Relaxed structures from a DFT study of InMe3 adsorbed on aminated monoclinic HfO2(001), with 3.8 bridging NH2 and 3.8 bridging OH per nm²

They can include metastable forms and reference structures, such as a clean host or a free molecule. Learned potentials proposed many of the starting structures, and made any amorphous part.

A slab (C3H33Hf32InN8O64), relaxed in r2SCAN+rVV10 with the first 40 atoms held:
141
Lattice="10.179 0 0 0 10.3684 0 0 0 33" pbc="T T F"
H 4.284 1.05 5.001
H 9.373 1.047 5
H 4.287 6.232 5
H 9.374 6.232 5.001
H 3.098 2.048 5.49
H 8.188 2.046 5.488
H 3.101 7.231 5.486
H 8.187 7.23 5.488
N 3.767 1.36 5.815
N 8.857 1.359 5.814
N 3.769 6.543 5.813
N 8.856 6.543 5.814
O 4.429 3.962 6.258
O 9.518 3.962 6.258
O 4.428 9.146 6.258
O 9.518 9.146 6.258
H 0.518 0.019 6.366
H 5.608 0.019 6.365
H 0.519 5.203 6.365
H 5.607 5.203 6.369
O 1.145 0.739 6.639
O 6.234 0.739 6.64
O 1.146 5.925 6.638
O 6.234 5.923 6.642
Hf 2.993 4.974 7.156
Hf 8.082 4.974 7.157
Hf 2.992 10.159 7.157
Hf 8.082 10.158 7.157
Hf 5.071 2.413 7.383
Hf 10.161 2.412 7.382
Hf 5.071 7.597 7.383
Hf 10.16 7.596 7.383
O 1.775 3.385 7.637
O 6.864 3.384 7.637
O 1.775 8.568 7.637
O 6.864 8.569 7.637
O 3.574 1.24 8.471
O 8.664 1.239 8.471
O 3.574 6.424 8.47
O 8.663 6.423 8.471
O 4.038 3.897 8.773
O 9.129 3.896 8.772
O 4.039 9.082 8.774
O 9.128 9.082 8.774
O 0.78 1.691 9.33
O 5.872 1.691 9.33
O 0.782 6.875 9.328
O 5.87 6.877 9.329
Hf 2.464 2.775 9.656
Hf 7.555 2.775 9.657
Hf 2.464 7.961 9.656
Hf 7.553 7.962 9.657
Hf 4.7 0.222 10.111
Hf 9.787 0.223 10.113
Hf 4.696 5.407 10.108
Hf 9.788 5.405 10.107
O 1.321 4.299 10.368
O 6.41 4.299 10.364
O 1.321 9.488 10.365
O 6.414 9.49 10.368
O 3.129 1.334 11.046
O 3.127 6.517 11.046
O 8.219 6.516 11.041
O 8.213 1.333 11.06
O 3.624 3.839 11.33
O 8.716 3.834 11.325
O 3.626 9.023 11.327
O 8.715 9.024 11.329
O 0.336 0.865 12.021
O 5.428 0.866 12.021
O 0.338 6.048 12.014
O 5.428 6.047 12.01
Hf 2.055 4.946 12.27
Hf 7.149 4.952 12.258
Hf 2.059 10.134 12.267
Hf 7.148 10.136 12.274
Hf 4.282 2.401 12.721
Hf 9.373 2.399 12.73
Hf 4.289 7.582 12.717
Hf 9.386 7.592 12.714
O 0.887 3.461 13.033
O 5.98 3.468 13.034
O 0.906 8.643 13.021
O 5.999 8.633 13.011
O 2.707 1.277 13.609
O 2.71 6.458 13.609
O 7.806 6.468 13.597
O 7.784 1.28 13.652
O 3.184 3.937 13.9
O 8.273 3.947 13.881
O 3.194 9.123 13.896
O 8.294 9.141 13.898
O 4.965 6.995 14.739
O 10.056 7.013 14.748
O 4.958 1.825 14.757
O 10.034 1.824 14.768
Hf 1.677 2.758 14.994
Hf 6.756 2.779 14.972
Hf 1.688 7.941 14.983
Hf 6.775 7.927 14.965
Hf 3.748 0.214 15.224
Hf 3.752 5.395 15.227
Hf 8.849 5.402 15.207
Hf 8.84 0.206 15.254
O 5.613 9.617 15.637
O 0.533 4.461 15.681
O 5.625 4.458 15.678
O 0.522 9.64 15.66
H 1.153 5.175 15.988
H 6.247 5.175 15.986
H 6.218 10.326 15.974
H 1.135 10.354 15.982
O 2.309 1.223 16.13
O 2.321 6.412 16.135
O 7.405 6.393 16.12
O 7.341 1.211 16.192
N 8.099 3.812 16.511
N 8.079 8.975 16.532
N 2.984 3.819 16.556
N 2.977 9.015 16.558
H 8.82 3.166 16.815
H 8.776 8.291 16.805
H 3.645 3.123 16.882
H 3.636 8.322 16.894
H 7.607 4.105 17.347
H 2.472 4.126 17.376
H 7.545 9.175 17.372
H 2.461 9.337 17.37
H 10.011 1.502 17.615
H 5.6 3.442 18.173
H 5.479 9.564 18.292
In 7.343 1.285 18.516
C 9.538 1.196 18.558
H 9.88 0.182 18.775
C 6.189 3.077 19.019
C 6.19 9.862 19.067
H 9.951 1.859 19.323
H 6.8 8.992 19.324
H 6.815 3.901 19.369
H 5.493 2.824 19.821
H 5.61 10.127 19.954

A slab (C3H33Hf32InN8O64), relaxed in r2SCAN+rVV10 with the first 40 atoms held:
141
Lattice="10.179 0 0 0 10.3684 0 0 0 33" pbc="T T F"
H 4.284 1.05 5.001
H 9.373 1.047 5
H 4.287 6.232 5
H 9.374 6.232 5.001
H 3.098 2.048 5.49
H 8.188 2.046 5.488
H 3.101 7.231 5.486
H 8.187 7.23 5.488
N 3.767 1.36 5.815
N 8.857 1.359 5.814
N 3.769 6.543 5.813
N 8.856 6.543 5.814
O 4.429 3.962 6.258
O 9.518 3.962 6.258
O 4.428 9.146 6.258
O 9.518 9.146 6.258
H 0.518 0.019 6.366
H 5.608 0.019 6.365
H 0.519 5.203 6.365
H 5.607 5.203 6.369
O 1.145 0.739 6.639
O 6.234 0.739 6.64
O 1.146 5.925 6.638
O 6.234 5.923 6.642
Hf 2.993 4.974 7.156
Hf 8.082 4.974 7.157
Hf 2.992 10.159 7.157
Hf 8.082 10.158 7.157
Hf 5.071 2.413 7.383
Hf 10.161 2.412 7.382
Hf 5.071 7.597 7.383
Hf 10.16 7.596 7.383
O 1.775 3.385 7.637
O 6.864 3.384 7.637
O 1.775 8.568 7.637
O 6.864 8.569 7.637
O 3.574 1.24 8.471
O 8.664 1.239 8.471
O 3.574 6.424 8.47
O 8.663 6.423 8.471
O 4.039 3.897 8.772
O 9.128 3.896 8.773
O 4.038 9.083 8.774
O 9.129 9.082 8.774
O 0.783 1.69 9.329
O 5.869 1.692 9.331
O 0.781 6.875 9.328
O 5.871 6.876 9.329
Hf 2.466 2.775 9.657
Hf 7.553 2.775 9.656
Hf 2.463 7.962 9.656
Hf 7.554 7.961 9.657
Hf 4.697 0.223 10.113
Hf 9.789 0.222 10.111
Hf 4.699 5.405 10.107
Hf 9.785 5.406 10.108
O 1.32 4.298 10.365
O 6.411 4.3 10.368
O 1.324 9.489 10.368
O 6.41 9.488 10.365
O 8.218 1.333 11.046
O 3.129 6.516 11.04
O 8.216 6.517 11.046
O 3.123 1.332 11.061
O 3.626 3.834 11.325
O 8.713 3.838 11.331
O 3.625 9.024 11.329
O 8.715 9.023 11.327
O 0.338 0.866 12.021
O 5.425 0.865 12.021
O 0.339 6.047 12.01
O 5.426 6.048 12.015
Hf 7.144 4.946 12.27
Hf 2.06 4.952 12.257
Hf 2.058 10.136 12.274
Hf 7.148 10.134 12.267
Hf 4.283 2.399 12.731
Hf 9.371 2.401 12.721
Hf 4.296 7.592 12.714
Hf 9.378 7.582 12.717
O 0.89 3.468 13.034
O 5.977 3.461 13.033
O 0.909 8.633 13.011
O 5.995 8.643 13.021
O 7.796 1.277 13.609
O 2.716 6.468 13.597
O 7.798 6.458 13.609
O 2.694 1.279 13.652
O 3.183 3.947 13.881
O 8.274 3.937 13.9
O 3.204 9.141 13.899
O 8.283 9.123 13.896
O 4.966 7.012 14.748
O 10.054 6.994 14.739
O 4.944 1.824 14.769
O 10.046 1.825 14.757
Hf 1.666 2.779 14.972
Hf 6.766 2.758 14.994
Hf 1.685 7.927 14.965
Hf 6.777 7.941 14.983
Hf 8.837 0.213 15.223
Hf 3.759 5.402 15.207
Hf 8.841 5.394 15.227
Hf 3.749 0.206 15.254
O 0.522 9.617 15.634
O 0.535 4.458 15.678
O 5.622 4.461 15.682
O 5.61 9.64 15.66
H 1.157 5.175 15.986
H 6.242 5.175 15.987
H 1.128 10.326 15.973
H 6.224 10.354 15.982
O 7.398 1.223 16.13
O 2.315 6.393 16.12
O 7.41 6.412 16.135
O 2.249 1.211 16.192
N 3.01 3.812 16.511
N 2.987 8.975 16.532
N 8.073 3.819 16.556
N 8.065 9.015 16.557
H 3.73 3.164 16.814
H 3.684 8.291 16.806
H 8.733 3.123 16.883
H 8.724 8.322 16.894
H 2.517 4.104 17.347
H 7.561 4.126 17.376
H 2.452 9.176 17.372
H 7.55 9.337 17.369
H 4.91 1.477 17.621
H 0.506 3.45 18.168
H 0.365 9.575 18.276
In 2.239 1.285 18.515
C 4.433 1.188 18.568
H 4.771 0.176 18.8
C 1.093 3.083 19.014
C 1.073 9.867 19.056
H 4.847 1.861 19.323
H 1.677 8.993 19.313
H 1.722 3.904 19.365
H 0.394 2.834 19.816
H 0.49 10.133 19.941

A slab (C3H33Hf32InN8O64), relaxed in r2SCAN+rVV10 with the first 40 atoms held:
141
Lattice="10.179 0 0 0 10.3684 0 0 0 33" pbc="T T F"
H 4.284 1.05 5.001
H 9.373 1.047 5
H 4.287 6.232 5
H 9.374 6.232 5.001
H 3.098 2.048 5.49
H 8.188 2.046 5.488
H 3.101 7.231 5.486
H 8.187 7.23 5.488
N 3.767 1.36 5.815
N 8.857 1.359 5.814
N 3.769 6.543 5.813
N 8.856 6.543 5.814
O 4.429 3.962 6.258
O 9.518 3.962 6.258
O 4.428 9.146 6.258
O 9.518 9.146 6.258
H 0.518 0.019 6.366
H 5.608 0.019 6.365
H 0.519 5.203 6.365
H 5.607 5.203 6.369
O 1.145 0.739 6.639
O 6.234 0.739 6.64
O 1.146 5.925 6.638
O 6.234 5.923 6.642
Hf 2.993 4.974 7.156
Hf 8.082 4.974 7.157
Hf 2.992 10.159 7.157
Hf 8.082 10.158 7.157
Hf 5.071 2.413 7.383
Hf 10.161 2.412 7.382
Hf 5.071 7.597 7.383
Hf 10.16 7.596 7.383
O 1.775 3.385 7.637
O 6.864 3.384 7.637
O 1.775 8.568 7.637
O 6.864 8.569 7.637
O 3.574 1.24 8.471
O 8.664 1.239 8.471
O 3.574 6.424 8.47
O 8.663 6.423 8.471
O 4.039 3.899 8.774
O 9.129 3.897 8.773
O 4.039 9.081 8.772
O 9.128 9.081 8.774
O 0.782 1.691 9.328
O 5.872 1.691 9.329
O 0.782 6.875 9.329
O 5.869 6.877 9.331
Hf 2.463 2.778 9.657
Hf 7.554 2.777 9.656
Hf 2.466 7.959 9.657
Hf 7.553 7.96 9.657
Hf 4.699 0.221 10.107
Hf 9.786 0.223 10.108
Hf 4.697 5.407 10.113
Hf 9.789 5.406 10.111
O 1.324 4.305 10.369
O 6.41 4.304 10.365
O 1.32 9.482 10.365
O 6.411 9.484 10.368
O 3.129 1.332 11.041
O 8.216 1.332 11.046
O 8.219 6.518 11.046
O 3.123 6.517 11.06
O 3.625 3.84 11.329
O 8.715 3.839 11.327
O 3.626 9.018 11.325
O 8.713 9.023 11.331
O 0.339 0.864 12.009
O 5.427 0.864 12.015
O 5.425 6.049 12.021
O 0.338 6.051 12.021
Hf 7.148 4.95 12.267
Hf 2.058 4.952 12.274
Hf 2.06 10.136 12.258
Hf 7.144 10.13 12.27
Hf 4.297 2.408 12.714
Hf 9.378 2.398 12.717
Hf 4.283 7.583 12.731
Hf 9.372 7.586 12.721
O 0.909 3.449 13.011
O 5.995 3.459 13.021
O 5.977 8.645 13.033
O 0.89 8.653 13.034
O 2.717 1.284 13.597
O 7.799 1.274 13.609
O 7.796 6.461 13.609
O 2.695 6.464 13.652
O 8.283 3.939 13.896
O 3.205 3.958 13.899
O 3.183 9.131 13.881
O 8.274 9.121 13.901
O 4.966 1.829 14.748
O 10.054 1.81 14.739
O 4.944 7.009 14.769
O 10.047 7.01 14.757
Hf 1.685 2.743 14.965
Hf 6.777 2.757 14.983
Hf 6.766 7.942 14.994
Hf 1.666 7.964 14.973
Hf 3.76 0.218 15.207
Hf 8.841 0.21 15.228
Hf 8.837 5.398 15.223
Hf 3.749 5.391 15.255
O 0.523 4.433 15.636
O 5.61 4.456 15.66
O 0.535 9.642 15.68
O 5.622 9.645 15.681
H 1.127 5.141 15.975
H 6.224 5.17 15.983
H 1.158 10.359 15.987
H 6.242 10.36 15.987
O 2.315 1.208 16.12
O 7.41 1.228 16.135
O 7.399 6.407 16.13
O 2.251 6.396 16.193
N 2.987 3.791 16.532
N 3.01 8.997 16.511
N 8.066 3.831 16.558
N 8.073 9.003 16.557
H 3.684 3.107 16.807
H 3.731 8.35 16.814
H 8.725 3.138 16.895
H 8.734 8.307 16.883
H 2.518 9.289 17.347
H 2.452 3.991 17.372
H 7.55 4.154 17.369
H 7.56 9.31 17.376
H 4.921 6.692 17.623
H 0.519 8.635 18.188
H 0.364 4.403 18.281
In 2.252 6.468 18.517
C 4.445 6.355 18.555
H 4.776 5.33 18.732
C 1.117 8.271 19.028
C 1.077 4.688 19.058
H 1.675 3.81 19.311
H 4.867 6.984 19.343
H 1.752 9.092 19.367
H 0.431 8.025 19.84
H 0.499 4.956 19.945

A slab (C3H33Hf32InN8O64), relaxed in r2SCAN+rVV10 with the first 40 atoms held:
141
Lattice="10.179 0 0 0 10.3684 0 0 0 33" pbc="T T F"
H 4.284 1.05 5.001
H 9.373 1.047 5
H 4.287 6.232 5
H 9.374 6.232 5.001
H 3.098 2.048 5.49
H 8.188 2.046 5.488
H 3.101 7.231 5.486
H 8.187 7.23 5.488
N 3.767 1.36 5.815
N 8.857 1.359 5.814
N 3.769 6.543 5.813
N 8.856 6.543 5.814
O 4.429 3.962 6.258
O 9.518 3.962 6.258
O 4.428 9.146 6.258
O 9.518 9.146 6.258
H 0.518 0.019 6.366
H 5.608 0.019 6.365
H 0.519 5.203 6.365
H 5.607 5.203 6.369
O 1.145 0.739 6.639
O 6.234 0.739 6.64
O 1.146 5.925 6.638
O 6.234 5.923 6.642
Hf 2.993 4.974 7.156
Hf 8.082 4.974 7.157
Hf 2.992 10.159 7.157
Hf 8.082 10.158 7.157
Hf 5.071 2.413 7.383
Hf 10.161 2.412 7.382
Hf 5.071 7.597 7.383
Hf 10.16 7.596 7.383
O 1.775 3.385 7.637
O 6.864 3.384 7.637
O 1.775 8.568 7.637
O 6.864 8.569 7.637
O 3.574 1.24 8.471
O 8.664 1.239 8.471
O 3.574 6.424 8.47
O 8.663 6.423 8.471
O 4.038 3.897 8.774
O 9.128 3.897 8.774
O 4.039 9.082 8.774
O 9.127 9.08 8.778
O 0.783 1.689 9.326
O 5.872 1.69 9.328
O 0.783 6.872 9.326
O 5.871 6.875 9.328
Hf 2.464 2.776 9.657
Hf 7.554 2.776 9.657
Hf 2.463 7.961 9.654
Hf 7.552 7.961 9.66
Hf 4.7 0.223 10.11
Hf 9.788 0.224 10.111
Hf 4.697 5.407 10.109
Hf 9.786 5.408 10.11
O 1.317 4.298 10.37
O 6.409 4.298 10.369
O 1.319 9.483 10.368
O 6.414 9.487 10.371
O 3.131 1.333 11.044
O 3.127 6.519 11.045
O 8.217 6.519 11.048
O 8.216 1.333 11.05
O 3.623 3.841 11.332
O 8.713 3.84 11.332
O 3.624 9.025 11.328
O 8.715 9.027 11.344
O 0.343 0.873 12.009
O 5.433 0.87 12.016
O 0.339 6.057 12.014
O 5.43 6.054 12.01
Hf 2.053 4.945 12.27
Hf 7.146 4.949 12.268
Hf 2.057 10.134 12.268
Hf 7.151 10.141 12.275
Hf 4.288 2.401 12.722
Hf 9.377 2.4 12.723
Hf 4.28 7.582 12.711
Hf 9.381 7.588 12.728
O 0.891 3.466 13.036
O 5.981 3.471 13.038
O 5.986 8.646 13.022
O 0.893 8.653 13.035
O 2.712 1.274 13.605
O 7.803 1.281 13.623
O 2.709 6.458 13.607
O 7.793 6.465 13.612
O 3.185 3.934 13.903
O 8.278 3.945 13.904
O 3.192 9.118 13.897
O 8.274 9.136 13.931
O 4.965 1.816 14.749
O 10.05 1.807 14.74
O 4.967 6.997 14.735
O 10.052 7.001 14.752
Hf 1.68 2.753 14.991
Hf 6.766 2.762 14.99
Hf 1.682 7.942 14.989
Hf 6.754 7.946 14.956
Hf 3.759 0.207 15.224
Hf 3.745 5.393 15.226
Hf 8.835 5.403 15.233
Hf 8.841 0.228 15.265
O 0.514 4.451 15.682
O 5.611 4.462 15.691
O 0.522 9.626 15.686
O 5.632 9.628 15.696
H 1.132 5.162 15.995
H 6.223 5.175 16.001
H 1.138 10.333 16.011
H 6.245 10.363 15.983
O 2.335 1.222 16.123
O 7.374 1.218 16.143
O 2.32 6.411 16.133
O 7.414 6.456 16.143
N 2.971 3.823 16.558
N 8.048 3.839 16.561
N 2.985 9.009 16.557
N 8.118 9.028 16.669
H 3.631 3.128 16.887
H 8.722 3.167 16.912
H 8.613 8.169 16.885
H 3.639 8.31 16.889
H 10.073 1.721 17.22
H 7.347 9.106 17.328
H 2.446 4.128 17.371
H 7.518 4.148 17.368
H 2.458 9.31 17.37
H 0.67 7.72 18.052
C 10.12 1.448 18.277
H 0.998 1.488 18.546
H 9.572 2.209 18.836
In 9.257 9.87 18.801
C 0.325 8.095 19.019
H 6.66 0.287 19.219
H 9.944 7.299 19.512
H 1.213 8.301 19.621
H 6.829 8.998 19.839
C 7.31 9.977 19.777
H 7.401 10.366 20.794

The free adsorbate (C3H9In), relaxed in r2SCAN+rVV10:
13
C3H9In
In 0.021 -0.015 0.009
C 2.172 -0.047 -0.271
H 2.571 -1.06 -0.246
H 2.658 0.543 0.508
H 2.426 0.407 -1.23
C -1.122 -1.849 0.189
H -0.48 -2.728 0.218
H -1.803 -1.943 -0.658
H -1.729 -1.825 1.095
C -1.03 1.882 0.092
H -1.734 1.893 0.924
H -0.345 2.722 0.196
H -1.606 2.02 -0.826
